Relaxed structures: Pm-3m HoHg(110) on Fm-3m CoSi2(110)

3 cells of HoHg(110) on 3 of CoSi2(110), with [1-11] along [1-1-2]; the film is strained by +2.5% and +2.5% in the plane and −1.9% along its normal. The learned potential PET-MAD placed the film on the substrate, for up to three pairs of terminations. DFT then relaxed up to 6 Å on each side of the interface, with the rest of the substrate held and the rest of the film rigid, and the same atoms of each slab alone.

The interface (21 Co, 15 Hg, 15 Ho and 42 Si atoms), relaxed in r2SCAN+rVV10:
93
Lattice="3.7533 5.3079 0 -7.5065 5.3079 0 0 0 38.4" pbc="T T F"
Co -0.004 0.003 7.296
Co -3.758 5.311 7.296
Co -0.005 5.311 7.296
Si -5.633 4.032 7.359
Si -1.88 4.032 7.359
Si 1.873 4.032 7.359
Si -5.633 6.587 7.365
Si -1.879 6.587 7.365
Si 1.874 6.587 7.365
Si 0 1.322 9.139
Si -3.753 3.993 9.139
Si 0 3.993 9.139
Si -3.753 6.63 9.139
Si 0 6.63 9.139
Si -3.753 9.3 9.139
Co -1.877 2.657 9.165
Co 1.876 2.657 9.165
Co -1.877 7.964 9.165
Co -0.002 0.001 11.006
Si -1.877 1.327 11.039
Si -5.63 3.986 11.041
Si -1.877 3.987 11.041
Si 1.876 3.987 11.041
Co -3.755 5.309 11.006
Co -0.002 5.309 11.006
Si -5.63 6.635 11.039
Si -1.877 6.635 11.039
Si 0 1.327 12.89
Co -1.877 2.654 12.89
Co 1.877 2.654 12.89
Si -3.753 3.981 12.89
Si 0 3.981 12.89
Si -3.753 6.635 12.89
Si 0 6.635 12.89
Co -1.877 7.962 12.89
Si -3.753 9.289 12.89
Si -1.877 1.331 14.764
Si -1.868 3.984 14.766
Si 1.877 3.976 14.766
Co -3.755 5.308 14.768
Co 0.005 5.312 14.79
Co 3.748 5.302 14.788
Si -5.639 6.632 14.767
Si -1.874 6.632 14.763
Si -1.88 9.289 14.765
Co 1.853 2.647 16.643
Co -1.856 2.661 16.639
Si -3.756 4.001 16.641
Si -3.755 6.612 16.642
Co -1.876 7.957 16.627
Si -0.018 1.276 16.686
Si 0.018 4.029 16.687
Si 0.021 6.621 16.672
Si -3.774 9.298 16.667
Si -1.836 4.046 18.401
Si -5.674 6.569 18.409
Si -1.843 1.414 18.519
Si 1.84 3.897 18.526
Si -1.892 6.666 18.481
Si -1.865 9.249 18.477
Co -3.757 5.305 18.623
Co -3.753 10.547 18.639
Co -0.001 5.37 18.651
Ho -3.467 3.077 20.52
Ho -4.011 7.594 20.497
Hg -0.04 2.732 20.737
Ho 1.897 5.331 20.931
Hg -6.023 4.817 20.988
Hg -1.45 5.893 21.013
Hg -3.744 5.34 23.124
Ho 0.711 1.041 23.334
Ho -0.691 4.358 23.356
Hg 1.174 7.111 23.38
Ho -1.875 8.006 23.356
Hg -4.917 8.873 23.376
Hg 0.013 2.69 25.824
Ho -3.115 3.574 25.824
Hg -6.242 4.459 25.824
Ho 1.89 5.344 25.824
Hg -1.238 6.228 25.824
Ho -4.366 7.113 25.824
Ho 0.638 0.922 28.41
Hg -2.491 1.81 28.418
Hg 2.513 3.58 28.418
Ho -0.613 4.46 28.41
Hg -3.742 5.349 28.418
Ho -1.864 7.999 28.41
Hg 0.007 2.697 30.989
Ho -3.116 3.577 30.955
Hg -6.249 4.466 30.989
Ho 1.888 5.346 30.955
Hg -1.244 6.235 30.989
Ho -4.367 7.115 30.955

The strained slab of Pm-3m HoHg(110) alone (15 Hg and 15 Ho atoms), relaxed in r2SCAN+rVV10:
30
Lattice="3.7533 5.3079 0 -7.5065 5.3079 0 0 0 24" pbc="T T F"
Hg 0.004 2.693 7.039
Ho -3.125 3.578 7.03
Hg -6.252 4.463 7.039
Ho 1.88 5.347 7.029
Hg -1.248 6.231 7.039
Ho -4.375 7.117 7.029
Ho 0.63 0.923 9.505
Hg -2.498 1.809 9.459
Hg 2.507 3.579 9.459
Ho -0.622 4.461 9.505
Hg -3.749 5.348 9.459
Ho -1.873 8 9.506
Hg 0.004 2.691 12.001
Ho -3.124 3.576 12.001
Hg -6.252 4.46 12.001
Ho 1.881 5.345 12.001
Hg -1.247 6.23 12.001
Ho -4.375 7.114 12.001
Ho 0.629 0.923 14.587
Hg -2.5 1.812 14.595
Hg 2.504 3.581 14.595
Ho -0.623 4.462 14.587
Hg -3.751 5.35 14.595
Ho -1.874 8 14.587
Ho -3.125 3.578 17.132
Ho 1.879 5.347 17.132
Ho -4.376 7.117 17.132
Hg -0.002 2.698 17.166
Hg -6.258 4.467 17.166
Hg -1.253 6.237 17.166
